Relaxed structures from a DFT study of a vacancy of Se in free-standing monolayer 1T-PtSe2

They can include metastable forms and reference structures, such as a clean host or a free molecule. Learned potentials proposed many of the starting structures, and made any amorphous part.

A slab (Pt25Se49, charge +2), relaxed in r2SCAN+rVV10:
74
Lattice="18.4222 0 0 -9.2111 15.9541 0 0 0 19" pbc="T T F"
Se 1.834 1.065 8.178
Se 5.522 1.058 8.176
Se 9.21 1.055 8.19
Se 12.898 1.056 8.181
Se 16.581 1.068 8.187
Se -0.007 4.25 8.18
Se 3.671 4.247 8.211
Se 7.361 4.245 8.172
Se 11.059 4.245 8.172
Se 14.747 4.249 8.211
Se -1.836 7.448 8.176
Se 1.834 7.446 8.176
Se 5.515 7.444 8.17
Se 9.21 7.446 8.155
Se 12.905 7.446 8.169
Se -3.678 10.642 8.187
Se 0 10.639 8.201
Se 3.677 10.641 8.188
Se 7.364 10.648 8.17
Se 11.056 10.647 8.168
Se -5.524 13.834 8.175
Se -1.841 13.827 8.201
Se 1.84 13.826 8.203
Se 5.521 13.835 8.18
Se 9.209 13.843 8.21
Pt 3.681 0.001 9.502
Pt 7.364 0.002 9.515
Pt 11.054 0.001 9.518
Pt 14.736 0.001 9.51
Pt 1.84 3.193 9.453
Pt 5.517 3.199 9.497
Pt 9.21 3.188 9.504
Pt 12.902 3.199 9.5
Pt 16.573 3.196 9.461
Pt -0.002 6.383 9.504
Pt 3.687 6.371 9.495
Pt 7.367 6.381 9.486
Pt 11.054 6.382 9.485
Pt 14.734 6.373 9.496
Pt -5.525 9.576 9.501
Pt -1.843 9.572 9.514
Pt 1.842 9.57 9.514
Pt 5.524 9.574 9.502
Pt 9.211 9.575 9.485
Pt -3.689 12.766 9.514
Pt -0.001 12.764 9.527
Pt 3.686 12.765 9.517
Pt 7.379 12.768 9.498
Pt 11.041 12.768 9.494
Pt 9.21 15.952 9.458
Se 3.633 2.133 10.812
Se 7.353 2.143 10.82
Se 11.065 2.143 10.822
Se 14.782 2.133 10.821
Se -1.826 5.28 10.818
Se 1.821 5.274 10.812
Se 5.536 5.325 10.836
Se 9.211 5.328 10.813
Se 12.885 5.325 10.836
Se -3.693 8.492 10.818
Se -0.001 8.501 10.84
Se 3.691 8.489 10.818
Se 7.377 8.505 10.812
Se 11.045 8.505 10.811
Se -5.55 11.705 10.817
Se -1.853 11.696 10.844
Se 1.849 11.694 10.844
Se 5.547 11.703 10.82
Se 9.211 11.689 10.836
Se -7.397 14.928 10.815
Se -3.695 14.896 10.84
Se -0.003 14.9 10.845
Se 3.69 14.894 10.844
Se 7.396 14.929 10.819

A slab (Pt25Se49), relaxed in r2SCAN+rVV10:
74
Lattice="18.4222 0 0 -9.2111 15.9541 0 0 0 19" pbc="T T F"
Se 1.828 1.072 8.124
Se 16.591 1.071 8.123
Se -0.001 4.24 8.123
Se 5.525 1.072 8.174
Se 9.21 1.074 8.198
Se 12.897 1.071 8.174
Se 3.682 4.254 8.182
Se 7.37 4.258 8.222
Se 11.052 4.258 8.222
Se 14.74 4.253 8.181
Se -1.848 7.441 8.173
Se 1.848 7.441 8.173
Se 5.53 7.446 8.222
Se 9.211 7.446 8.242
Se 12.892 7.446 8.221
Se -3.694 10.632 8.198
Se 0 10.634 8.186
Se 3.693 10.632 8.198
Se 7.371 10.634 8.222
Se 11.051 10.635 8.221
Se -5.534 13.826 8.174
Se -1.846 13.829 8.186
Se 1.844 13.829 8.187
Se 5.532 13.826 8.174
Se 9.21 13.831 8.181
Pt -0.001 0.063 9.423
Pt -1.789 3.161 9.422
Pt 1.788 3.161 9.422
Pt 3.667 0.011 9.472
Pt 7.361 0.004 9.509
Pt 11.059 0.004 9.509
Pt 14.753 0.01 9.473
Pt 5.492 3.189 9.516
Pt 9.211 3.188 9.544
Pt 12.93 3.188 9.515
Pt -3.665 6.354 9.515
Pt 0 6.364 9.472
Pt 3.665 6.355 9.516
Pt -5.524 9.575 9.543
Pt -1.843 9.566 9.508
Pt 1.842 9.566 9.508
Pt 5.523 9.575 9.544
Pt -7.385 12.796 9.515
Pt -3.692 12.768 9.508
Pt -0.001 12.764 9.508
Pt 3.69 12.768 9.509
Pt 7.383 12.795 9.515
Pt 7.362 6.378 9.557
Pt 11.06 6.378 9.556
Pt 9.211 9.581 9.556
Se 3.602 2.121 10.805
Se 7.344 2.126 10.841
Se 11.078 2.126 10.84
Se 14.82 2.121 10.805
Se -1.795 5.251 10.804
Se 1.794 5.251 10.804
Se -3.671 8.489 10.839
Se -0.001 8.487 10.819
Se 3.67 8.49 10.84
Se -5.538 11.723 10.84
Se -1.846 11.699 10.83
Se 1.844 11.699 10.831
Se 5.537 11.723 10.84
Se -3.705 14.903 10.82
Se -0.001 14.894 10.831
Se 3.703 14.902 10.821
Se -7.405 14.967 10.805
Se 7.403 14.965 10.805
Se 5.502 5.305 10.859
Se 9.211 5.313 10.877
Se 12.921 5.304 10.858
Se 7.364 8.512 10.877
Se 11.058 8.512 10.877
Se 9.21 11.729 10.858

A slab (Pt25Se49, charge +1, net moment 1 μB), relaxed in r2SCAN+rVV10:
74
Lattice="18.4222 0 0 -9.2111 15.9541 0 0 0 19" pbc="T T F"
Se 1.832 1.068 8.153
Se 5.523 1.064 8.177
Se 9.21 1.064 8.194
Se 12.898 1.063 8.179
Se 16.587 1.069 8.156
Se -0.003 4.245 8.153
Se 3.672 4.248 8.198
Se 14.748 4.249 8.198
Se 7.364 4.252 8.196
Se 11.057 4.252 8.196
Se -1.841 7.444 8.177
Se 1.839 7.444 8.177
Se 5.521 7.444 8.196
Se 9.21 7.446 8.197
Se 12.9 7.445 8.195
Se -3.685 10.638 8.193
Se -0.001 10.637 8.196
Se 3.683 10.637 8.194
Se 7.368 10.643 8.196
Se 11.053 10.643 8.195
Se -5.529 13.831 8.177
Se -1.843 13.828 8.196
Se 1.841 13.827 8.197
Se 5.526 13.832 8.179
Se 9.21 13.842 8.198
Pt -0.001 0.031 9.449
Pt -1.819 3.178 9.447
Pt 1.815 3.177 9.445
Pt 3.674 0.006 9.491
Pt 7.363 0.003 9.513
Pt 11.057 0.003 9.514
Pt 14.745 0.006 9.494
Pt 5.504 3.194 9.506
Pt 9.21 3.188 9.522
Pt 12.917 3.194 9.506
Pt -0.001 6.373 9.491
Pt 3.675 6.362 9.506
Pt 7.364 6.38 9.52
Pt 11.057 6.38 9.52
Pt 14.746 6.363 9.505
Pt -5.525 9.576 9.521
Pt -1.843 9.569 9.513
Pt 1.841 9.568 9.514
Pt 5.523 9.575 9.522
Pt 9.211 9.578 9.52
Pt -3.69 12.767 9.513
Pt -0.001 12.764 9.521
Pt 3.688 12.767 9.515
Pt 7.381 12.783 9.507
Pt 11.039 12.783 9.505
Se 3.62 2.127 10.814
Se 7.348 2.137 10.829
Se 11.072 2.137 10.83
Se 14.799 2.127 10.817
Se -1.811 5.267 10.815
Se 1.808 5.264 10.814
Se 5.519 5.315 10.847
Se 9.211 5.321 10.844
Se 12.902 5.315 10.846
Se -3.683 8.489 10.828
Se -0.001 8.494 10.832
Se 3.681 8.488 10.829
Se 7.37 8.509 10.844
Se 11.051 8.509 10.843
Se -5.545 11.714 10.829
Se -1.85 11.697 10.84
Se 1.847 11.697 10.84
Se 5.543 11.713 10.83
Se 9.211 11.709 10.847
Se -7.4 14.947 10.816
Se -3.699 14.9 10.832
Se -0.001 14.899 10.84
Se 3.696 14.899 10.834
Se 7.398 14.946 10.818

A slab (Pt25Se49, charge +1, net moment 1 μB), relaxed in HSE06:
74
Lattice="18.4601 0 0 -9.23 15.9869 0 0 0 19" pbc="T T F"
Se 1.84 1.067 8.174
Se 5.537 1.062 8.203
Se 9.23 1.062 8.219
Se 12.923 1.063 8.203
Se 16.621 1.068 8.174
Se 0 4.253 8.174
Se 3.682 4.255 8.219
Se 7.38 4.258 8.219
Se 11.079 4.258 8.218
Se 14.778 4.255 8.22
Se -1.845 7.458 8.203
Se 1.845 7.458 8.202
Se 5.534 7.457 8.218
Se 9.229 7.458 8.218
Se 12.926 7.457 8.218
Se -3.691 10.656 8.219
Se 0 10.656 8.224
Se 3.691 10.657 8.219
Se 7.383 10.66 8.218
Se 11.076 10.66 8.218
Se -5.538 13.854 8.203
Se -1.846 13.853 8.224
Se 1.846 13.853 8.224
Se 5.538 13.855 8.203
Se 9.23 13.865 8.22
Pt 0.001 0.019 9.445
Pt -1.827 3.185 9.444
Pt 1.827 3.184 9.445
Pt 3.684 0.002 9.493
Pt 7.38 0 9.519
Pt 11.08 0.001 9.518
Pt 14.777 0.003 9.493
Pt 5.521 3.198 9.508
Pt 9.23 3.192 9.524
Pt 12.938 3.199 9.508
Pt 0 6.383 9.493
Pt 3.686 6.377 9.507
Pt 7.381 6.391 9.521
Pt 11.078 6.391 9.521
Pt 14.774 6.377 9.508
Pt -5.536 9.591 9.523
Pt -1.846 9.585 9.518
Pt 1.846 9.586 9.518
Pt 5.535 9.591 9.523
Pt 9.23 9.592 9.521
Pt -3.696 12.789 9.518
Pt 0 12.787 9.526
Pt 3.696 12.79 9.518
Pt 7.395 12.801 9.508
Pt 11.065 12.8 9.508
Se 3.632 2.13 10.792
Se 7.366 2.139 10.811
Se 11.094 2.14 10.81
Se 14.828 2.132 10.792
Se -1.817 5.274 10.791
Se 1.817 5.274 10.791
Se 5.533 5.324 10.826
Se 9.229 5.33 10.823
Se 12.926 5.325 10.826
Se -3.692 8.504 10.81
Se 0 8.507 10.814
Se 3.691 8.504 10.81
Se 7.386 8.523 10.823
Se 11.073 8.523 10.823
Se -5.555 11.732 10.81
Se -1.852 11.718 10.823
Se 1.853 11.718 10.823
Se 5.556 11.732 10.81
Se 9.23 11.726 10.826
Se -3.706 14.927 10.815
Se 0 14.926 10.823
Se 3.707 14.928 10.815
Se -7.415 14.97 10.792
Se 7.416 14.971 10.792

A slab (Pt25Se49), relaxed in HSE06:
74
Lattice="18.4601 0 0 -9.23 15.9869 0 0 0 19" pbc="T T F"
Se 1.834 1.072 8.146
Se 16.625 1.072 8.145
Se 0 4.25 8.145
Se 5.537 1.073 8.2
Se 9.23 1.075 8.223
Se 12.923 1.073 8.2
Se 3.687 4.261 8.206
Se 7.384 4.266 8.245
Se 11.076 4.266 8.244
Se 14.773 4.26 8.206
Se -1.852 7.456 8.199
Se 1.852 7.456 8.2
Se 5.54 7.46 8.245
Se 12.92 7.459 8.244
Se -3.7 10.654 8.223
Se 0 10.655 8.213
Se 3.7 10.654 8.223
Se 7.386 10.656 8.244
Se 11.074 10.657 8.244
Se -5.545 13.853 8.2
Se -1.848 13.857 8.213
Se 1.848 13.857 8.213
Se 5.544 13.853 8.2
Se 9.23 13.861 8.206
Se 9.23 7.461 8.262
Pt 0 0.059 9.427
Pt -1.795 3.168 9.426
Pt 1.795 3.168 9.427
Pt 3.675 0.01 9.476
Pt 7.377 0.004 9.513
Pt 11.083 0.004 9.513
Pt 14.785 0.01 9.476
Pt 5.506 3.195 9.519
Pt 9.23 3.194 9.545
Pt 12.954 3.195 9.519
Pt -3.673 6.369 9.518
Pt 0 6.376 9.476
Pt 3.673 6.369 9.519
Pt -5.535 9.594 9.545
Pt -1.846 9.585 9.512
Pt 1.846 9.585 9.513
Pt 5.535 9.594 9.545
Pt -7.398 12.819 9.519
Pt -3.699 12.794 9.512
Pt 0 12.79 9.513
Pt 3.698 12.794 9.513
Pt 7.397 12.819 9.519
Pt 7.378 6.391 9.556
Pt 11.083 6.391 9.556
Pt 9.23 9.6 9.556
Se 3.612 2.125 10.787
Se 7.361 2.131 10.821
Se 11.1 2.131 10.821
Se 14.848 2.125 10.787
Se -1.8 5.263 10.786
Se 1.8 5.264 10.787
Se 5.515 5.316 10.839
Se 12.945 5.316 10.839
Se -3.679 8.507 10.82
Se 0 8.503 10.802
Se 3.679 8.507 10.821
Se -5.549 11.745 10.821
Se -1.849 11.722 10.813
Se 1.849 11.722 10.813
Se 5.549 11.745 10.821
Se 9.23 11.751 10.839
Se -3.712 14.933 10.802
Se 0 14.925 10.813
Se 3.712 14.933 10.802
Se -7.418 14.994 10.787
Se 7.417 14.993 10.787
Se 9.23 5.325 10.855
Se 7.38 8.529 10.855
Se 11.08 8.529 10.855

A slab (Pt25Se49, charge +2), relaxed in HSE06:
74
Lattice="18.4601 0 0 -9.23 15.9869 0 0 0 19" pbc="T T F"
Se 1.842 1.066 8.193
Se 5.541 1.061 8.197
Se 9.23 1.056 8.211
Se 12.921 1.06 8.2
Se 16.616 1.068 8.198
Se -0.002 4.259 8.193
Se 3.689 4.263 8.23
Se 7.381 4.259 8.189
Se 11.079 4.257 8.189
Se 14.772 4.261 8.229
Se -1.842 7.465 8.198
Se 1.843 7.466 8.199
Se 5.531 7.463 8.191
Se 9.23 7.461 8.172
Se 12.929 7.461 8.188
Se -3.684 10.663 8.211
Se 0 10.661 8.228
Se 3.684 10.664 8.213
Se 7.38 10.665 8.191
Se 11.079 10.664 8.189
Se -5.533 13.856 8.198
Se -1.844 13.854 8.227
Se 1.844 13.854 8.229
Se 5.532 13.857 8.202
Se 9.228 13.861 8.231
Pt 1.859 3.205 9.438
Pt 16.599 3.206 9.443
Pt 9.231 15.972 9.444
Pt 3.692 0 9.496
Pt 7.383 0.002 9.518
Pt 11.077 0.002 9.519
Pt 14.768 0.001 9.502
Pt 5.54 3.209 9.495
Pt 9.23 3.196 9.501
Pt 12.92 3.207 9.496
Pt 0 6.395 9.497
Pt 3.702 6.392 9.497
Pt 7.387 6.397 9.486
Pt 11.073 6.397 9.484
Pt 14.759 6.392 9.494
Pt -5.536 9.594 9.501
Pt -1.847 9.591 9.518
Pt 1.846 9.591 9.519
Pt 5.536 9.594 9.504
Pt 9.23 9.59 9.486
Pt -3.694 12.79 9.518
Pt 0 12.79 9.532
Pt 3.693 12.791 9.521
Pt 7.391 12.784 9.498
Pt 11.068 12.784 9.495
Se 3.647 2.143 10.777
Se 7.373 2.149 10.799
Se 14.812 2.144 10.782
Se 11.086 2.15 10.8
Se -1.833 5.287 10.78
Se 1.833 5.283 10.778
Se 5.555 5.339 10.815
Se 9.23 5.34 10.791
Se 12.906 5.339 10.813
Se -3.702 8.508 10.798
Se -0.001 8.513 10.82
Se 3.701 8.509 10.801
Se 7.393 8.522 10.792
Se 11.067 8.521 10.791
Se -5.559 11.725 10.799
Se -1.855 11.719 10.827
Se 1.854 11.719 10.828
Se 5.558 11.725 10.802
Se 9.231 11.705 10.816
Se -3.703 14.928 10.819
Se -0.001 14.932 10.827
Se 3.702 14.928 10.822
Se -7.414 14.955 10.78
Se 7.416 14.955 10.783

A slab (Pt25Se49, charge -1, net moment 1 μB), relaxed in r2SCAN+rVV10:
74
Lattice="18.4222 0 0 -9.2111 15.9541 0 0 0 19" pbc="T T F"
Se 3.784 4.322 8.121
Se 9.2 13.706 8.125
Se 1.794 1.088 8.19
Se 5.513 1.074 8.19
Se 9.206 1.074 8.208
Se 12.894 1.071 8.198
Se 16.59 1.078 8.189
Se -0.01 4.235 8.186
Se 7.384 4.255 8.22
Se 11.048 4.254 8.229
Se 14.702 4.272 8.183
Se -1.853 7.44 8.196
Se 1.845 7.443 8.188
Se 5.539 7.449 8.212
Se 9.217 7.44 8.234
Se 12.891 7.446 8.229
Se -3.698 10.631 8.208
Se -0.006 10.634 8.191
Se 3.693 10.63 8.204
Se 7.371 10.62 8.213
Se 11.058 10.619 8.222
Se -5.546 13.829 8.191
Se -1.853 13.83 8.192
Se 1.839 13.829 8.192
Se 5.528 13.824 8.19
Pt 3.654 0.015 9.496
Pt 7.354 0.004 9.516
Pt 11.052 0.001 9.521
Pt 14.744 0.002 9.504
Pt 18.397 0.035 9.472
Pt -1.816 3.174 9.474
Pt 1.798 3.193 9.466
Pt 5.502 3.196 9.517
Pt 12.918 3.187 9.536
Pt -3.671 6.36 9.535
Pt 0 6.372 9.501
Pt 3.68 6.375 9.515
Pt 7.367 6.377 9.548
Pt -1.845 9.569 9.52
Pt 1.839 9.569 9.515
Pt 5.524 9.572 9.543
Pt 9.212 9.573 9.549
Pt -3.698 12.77 9.517
Pt -0.007 12.765 9.513
Pt 3.684 12.765 9.517
Pt 7.371 12.768 9.517
Pt 11.034 12.778 9.519
Pt 9.211 3.185 9.553
Pt 11.059 6.376 9.559
Pt -5.524 9.572 9.553
Se 3.616 2.142 10.805
Se 14.795 2.117 10.835
Se -1.805 5.271 10.833
Se 1.823 5.28 10.809
Se 0 8.505 10.837
Se -1.848 11.703 10.838
Se 1.836 11.7 10.837
Se -7.418 14.939 10.807
Se -3.706 14.9 10.831
Se -0.009 14.89 10.838
Se 3.685 14.889 10.839
Se 7.39 14.922 10.814
Se 7.344 2.12 10.854
Se 11.07 2.115 10.862
Se 5.51 5.313 10.852
Se 9.21 5.311 10.878
Se 12.912 5.306 10.871
Se -3.667 8.497 10.862
Se 3.663 8.499 10.855
Se 7.362 8.51 10.87
Se 11.056 8.509 10.879
Se -5.534 11.721 10.855
Se 5.522 11.719 10.856
Se 9.205 11.713 10.854

A slab (Pt25Se49, charge -1, net moment 3 μB), relaxed in r2SCAN+rVV10:
74
Lattice="18.4222 0 0 -9.2111 15.9541 0 0 0 19" pbc="T T F"
Se 3.814 4.328 8.128
Se 14.614 4.326 8.134
Se 9.213 13.682 8.132
Se 1.811 1.081 8.248
Se 5.524 1.069 8.206
Se 9.213 1.072 8.214
Se 12.903 1.069 8.21
Se 0.001 4.219 8.25
Se 7.385 4.258 8.215
Se 11.043 4.258 8.217
Se -1.844 7.438 8.209
Se 1.848 7.438 8.208
Se 9.214 7.444 8.22
Se 5.54 7.453 8.216
Se 12.887 7.452 8.218
Se -3.692 10.63 8.214
Se 0.002 10.633 8.204
Se 3.695 10.631 8.214
Se 7.369 10.621 8.217
Se 11.057 10.621 8.217
Se -5.533 13.826 8.207
Se -1.844 13.827 8.203
Se 1.847 13.827 8.204
Se 5.537 13.828 8.21
Se 16.615 1.084 8.253
Pt 0.003 0.002 9.523
Pt 3.677 0.004 9.527
Pt 7.366 0 9.529
Pt 11.059 0 9.53
Pt 14.75 0.005 9.532
Pt -1.84 3.193 9.523
Pt 1.845 3.192 9.515
Pt 5.527 3.197 9.525
Pt 12.9 3.197 9.529
Pt 0.003 6.373 9.53
Pt 3.693 6.376 9.526
Pt 7.372 6.381 9.544
Pt 11.054 6.38 9.545
Pt 14.735 6.376 9.529
Pt -1.84 9.569 9.53
Pt 1.844 9.568 9.53
Pt 9.213 9.57 9.545
Pt -3.687 12.765 9.529
Pt 0.001 12.763 9.526
Pt 3.69 12.765 9.53
Pt 7.379 12.761 9.528
Pt 11.048 12.76 9.527
Pt 9.213 3.187 9.55
Pt -5.523 9.572 9.551
Pt 5.527 9.573 9.551
Se 3.659 2.138 10.831
Se 14.767 2.139 10.837
Se -1.836 5.291 10.837
Se 1.842 5.288 10.833
Se -7.39 14.908 10.834
Se 7.396 14.907 10.836
Se 7.355 2.117 10.866
Se 11.07 2.117 10.868
Se 5.528 5.316 10.861
Se 9.213 5.314 10.871
Se 12.898 5.317 10.864
Se -3.667 8.501 10.868
Se 0.002 8.512 10.855
Se 3.671 8.499 10.866
Se 7.369 8.508 10.871
Se 11.057 8.508 10.872
Se -5.525 11.716 10.867
Se -1.84 11.7 10.85
Se 1.843 11.7 10.85
Se 5.529 11.716 10.867
Se 9.214 11.699 10.863
Se -3.681 14.888 10.854
Se 0.001 14.889 10.85
Se 3.684 14.888 10.855

A slab (Pt25Se49, charge -1, net moment 3 μB), relaxed in HSE06:
74
Lattice="18.4601 0 0 -9.23 15.9869 0 0 0 19" pbc="T T F"
Se 3.831 4.344 8.147
Se 14.629 4.344 8.146
Se 9.23 13.696 8.146
Se 5.537 1.074 8.229
Se 9.23 1.078 8.234
Se 12.924 1.074 8.228
Se 7.402 4.272 8.24
Se 11.058 4.272 8.239
Se -1.852 7.455 8.229
Se 1.852 7.456 8.229
Se 5.553 7.473 8.24
Se 9.23 7.461 8.243
Se 12.906 7.473 8.24
Se 7.382 10.638 8.239
Se 11.079 10.639 8.24
Se -3.702 10.653 8.234
Se 0 10.655 8.222
Se 3.702 10.653 8.234
Se -5.545 13.854 8.229
Se -1.849 13.858 8.222
Se 1.849 13.858 8.222
Se 5.546 13.854 8.227
Se 1.817 1.084 8.271
Se 16.644 1.083 8.27
Se 0.001 4.229 8.271
Pt 3.685 0.005 9.528
Pt 7.381 0.002 9.528
Pt 11.079 0.002 9.527
Pt 14.776 0.005 9.526
Pt 1.857 3.204 9.513
Pt 5.545 3.207 9.526
Pt 12.916 3.207 9.525
Pt 16.603 3.204 9.511
Pt 0 6.386 9.527
Pt 3.703 6.396 9.526
Pt 7.387 6.397 9.547
Pt 11.073 6.397 9.547
Pt 14.757 6.396 9.525
Pt -1.845 9.59 9.528
Pt 1.845 9.59 9.528
Pt 9.23 9.589 9.547
Pt -3.694 12.792 9.528
Pt 0 12.79 9.522
Pt 3.694 12.792 9.527
Pt 7.389 12.78 9.524
Pt 11.071 12.78 9.525
Pt 9.23 15.975 9.512
Pt 9.23 3.196 9.553
Pt -5.536 9.594 9.554
Pt 5.536 9.594 9.553
Se 3.675 2.145 10.807
Se 7.373 2.121 10.846
Se 11.088 2.121 10.846
Se 14.786 2.145 10.805
Se -1.848 5.307 10.806
Se 1.848 5.307 10.807
Se 5.539 5.33 10.841
Se 12.921 5.33 10.841
Se -3.676 8.522 10.846
Se 0 8.532 10.831
Se 3.676 8.523 10.846
Se -5.534 11.74 10.846
Se -1.843 11.726 10.826
Se 1.844 11.726 10.826
Se 5.534 11.74 10.845
Se 9.23 11.724 10.84
Se -7.404 14.931 10.806
Se -3.687 14.919 10.831
Se 0.001 14.919 10.826
Se 3.688 14.919 10.83
Se 7.404 14.93 10.805
Se 9.23 5.328 10.854
Se 7.383 8.528 10.854
Se 11.078 8.528 10.854

A slab (Pt25Se49, charge -1, net moment 1 μB), relaxed in HSE06:
74
Lattice="18.4601 0 0 -9.23 15.9869 0 0 0 19" pbc="T T F"
Se 3.811 4.338 8.138
Se 9.225 13.715 8.137
Se 1.808 1.089 8.221
Se 5.531 1.079 8.215
Se 9.229 1.08 8.231
Se 12.921 1.076 8.218
Se 16.63 1.079 8.215
Se -0.003 4.243 8.217
Se 7.406 4.269 8.245
Se 14.701 4.302 8.182
Se -1.854 7.456 8.219
Se 1.854 7.46 8.211
Se 5.558 7.469 8.237
Se 7.386 10.636 8.237
Se 11.082 10.636 8.245
Se -3.705 10.652 8.231
Se -0.003 10.656 8.213
Se 3.703 10.652 8.226
Se 5.542 13.849 8.21
Se -5.552 13.855 8.215
Se -1.854 13.86 8.213
Se 1.846 13.859 8.213
Se 11.068 4.268 8.252
Se 9.238 7.456 8.258
Se 12.914 7.465 8.252
Pt 3.67 0.013 9.502
Pt 7.374 0.005 9.519
Pt 11.078 0.002 9.521
Pt 14.778 0.002 9.502
Pt 18.443 0.014 9.469
Pt -1.829 3.188 9.473
Pt 1.825 3.205 9.472
Pt 5.528 3.206 9.519
Pt 12.938 3.197 9.531
Pt -3.684 6.381 9.531
Pt 0.003 6.386 9.503
Pt 3.697 6.394 9.514
Pt -1.846 9.589 9.521
Pt 1.845 9.59 9.516
Pt 5.537 9.593 9.547
Pt -3.701 12.796 9.519
Pt -0.004 12.792 9.512
Pt 3.693 12.792 9.516
Pt 7.387 12.786 9.513
Pt 11.064 12.794 9.518
Pt 9.232 3.194 9.558
Pt 7.387 6.394 9.553
Pt 11.082 6.391 9.562
Pt -5.534 9.592 9.558
Pt 9.232 9.59 9.553
Se 3.644 2.146 10.787
Se 7.366 2.122 10.839
Se 11.094 2.119 10.843
Se 14.817 2.126 10.803
Se -1.817 5.289 10.804
Se 1.838 5.3 10.787
Se 5.527 5.327 10.834
Se 12.939 5.319 10.849
Se -3.672 8.517 10.843
Se 0.002 8.525 10.817
Se 3.674 8.521 10.836
Se -5.539 11.745 10.838
Se -1.848 11.728 10.817
Se 1.842 11.727 10.816
Se 5.533 11.743 10.835
Se 9.226 11.735 10.833
Se -3.703 14.928 10.814
Se -0.004 14.92 10.817
Se 3.694 14.92 10.816
Se 7.406 14.942 10.784
Se -7.422 14.956 10.786
Se 9.231 5.324 10.863
Se 7.38 8.529 10.855
Se 11.081 8.528 10.863

A slab (Pt25Se49, charge -2, net moment 2 μB), relaxed in r2SCAN+rVV10:
74
Lattice="18.4222 0 0 -9.2111 15.9541 0 0 0 19" pbc="T T F"
Se 3.84 4.342 8.106
Se 14.592 4.339 8.112
Se 9.213 13.652 8.11
Se 1.808 1.082 8.214
Se 5.526 1.074 8.204
Se 9.214 1.079 8.222
Se 12.902 1.073 8.21
Se 16.616 1.084 8.219
Se 0.001 4.216 8.215
Se 7.39 4.261 8.234
Se 11.039 4.26 8.236
Se -1.848 7.436 8.208
Se 1.855 7.437 8.207
Se 5.546 7.456 8.235
Se 12.883 7.454 8.236
Se -3.697 10.626 8.222
Se 0.003 10.631 8.2
Se 3.702 10.627 8.224
Se 7.37 10.616 8.237
Se 11.058 10.615 8.236
Se -5.537 13.821 8.206
Se -1.845 13.828 8.199
Se 1.849 13.828 8.201
Se 5.541 13.823 8.21
Se 9.215 7.444 8.251
Pt 0.002 0.036 9.497
Pt 3.669 0.009 9.51
Pt 7.364 0.001 9.528
Pt 11.062 0.001 9.531
Pt 14.758 0.009 9.518
Pt -1.81 3.175 9.496
Pt 1.815 3.174 9.49
Pt 5.517 3.193 9.533
Pt 12.911 3.192 9.538
Pt -3.678 6.369 9.537
Pt 0.004 6.363 9.514
Pt 3.685 6.369 9.535
Pt -1.839 9.565 9.53
Pt 1.844 9.566 9.53
Pt -3.688 12.766 9.529
Pt 0.002 12.763 9.522
Pt 3.692 12.767 9.532
Pt 7.381 12.771 9.538
Pt 11.047 12.771 9.536
Pt 9.214 3.186 9.57
Pt 7.369 6.378 9.568
Pt 11.059 6.378 9.569
Pt -5.522 9.572 9.57
Pt 5.527 9.573 9.571
Pt 9.214 9.574 9.569
Se 3.633 2.136 10.816
Se 14.794 2.136 10.824
Se -1.82 5.269 10.822
Se 1.828 5.267 10.819
Se 0.003 8.505 10.85
Se -1.838 11.701 10.848
Se 1.841 11.701 10.849
Se -7.401 14.931 10.818
Se -3.688 14.892 10.847
Se 0.001 14.887 10.848
Se 7.407 14.93 10.823
Se 7.347 2.107 10.88
Se 11.079 2.107 10.883
Se 5.515 5.307 10.869
Se 9.214 5.308 10.893
Se 12.914 5.308 10.871
Se -3.654 8.497 10.882
Se 3.659 8.497 10.882
Se 7.365 8.51 10.894
Se 11.062 8.51 10.894
Se -5.52 11.728 10.881
Se 5.525 11.729 10.883
Se 9.214 11.715 10.871
Se 3.691 14.892 10.852

A slab (Pt25Se49, charge -2), relaxed in r2SCAN+rVV10:
74
Lattice="18.4222 0 0 -9.2111 15.9541 0 0 0 19" pbc="T T F"
Se 9.21 13.361 7.991
Se 1.79 1.109 8.283
Se 5.517 1.095 8.297
Se 9.209 1.092 8.319
Se 12.902 1.094 8.296
Se 16.628 1.108 8.283
Se -0.001 4.28 8.285
Se 3.739 4.317 8.271
Se 14.685 4.314 8.274
Se 5.533 7.447 8.343
Se 12.887 7.447 8.343
Se -1.855 7.464 8.308
Se 1.853 7.463 8.309
Se -3.704 10.637 8.314
Se 3.702 10.636 8.314
Se 7.368 10.601 8.295
Se 11.052 10.602 8.295
Se -0.001 10.653 8.292
Se -5.543 13.836 8.266
Se -1.847 13.85 8.285
Se 1.844 13.85 8.285
Se 5.539 13.835 8.265
Se 7.382 4.261 8.353
Se 11.038 4.26 8.353
Se 9.21 7.424 8.351
Pt 3.643 0.018 9.578
Pt 7.354 0.016 9.621
Pt 11.065 0.016 9.621
Pt 14.775 0.017 9.578
Pt -0.002 0.144 9.619
Pt -1.799 3.221 9.558
Pt 1.795 3.223 9.559
Pt 5.484 3.201 9.646
Pt 12.935 3.199 9.646
Pt -0.001 6.402 9.615
Pt -1.845 9.591 9.628
Pt 1.843 9.591 9.628
Pt 9.21 9.571 9.639
Pt -3.699 12.785 9.605
Pt -0.001 12.784 9.611
Pt 3.696 12.784 9.605
Pt 7.384 12.752 9.561
Pt 11.036 12.753 9.562
Pt 9.21 3.192 9.681
Pt -3.671 6.386 9.65
Pt 3.669 6.386 9.651
Pt 7.361 6.38 9.68
Pt 11.059 6.38 9.68
Pt -5.525 9.581 9.661
Pt 5.524 9.58 9.661
Se -7.449 14.926 10.837
Se 7.445 14.925 10.837
Se 3.588 2.132 10.913
Se 14.831 2.13 10.914
Se -1.804 5.301 10.941
Se 1.802 5.301 10.942
Se -1.847 11.727 10.937
Se 1.844 11.727 10.937
Se 9.21 11.719 10.909
Se -3.713 14.908 10.923
Se -0.001 14.904 10.939
Se 3.709 14.907 10.922
Se 7.339 2.121 10.974
Se 11.081 2.121 10.974
Se 5.498 5.319 10.987
Se 9.21 5.319 11.009
Se 12.923 5.318 10.986
Se -3.641 8.508 10.994
Se -0.001 8.537 10.955
Se 3.639 8.508 10.995
Se 7.363 8.526 10.982
Se 11.057 8.526 10.982
Se -5.534 11.75 10.955
Se 5.532 11.75 10.954
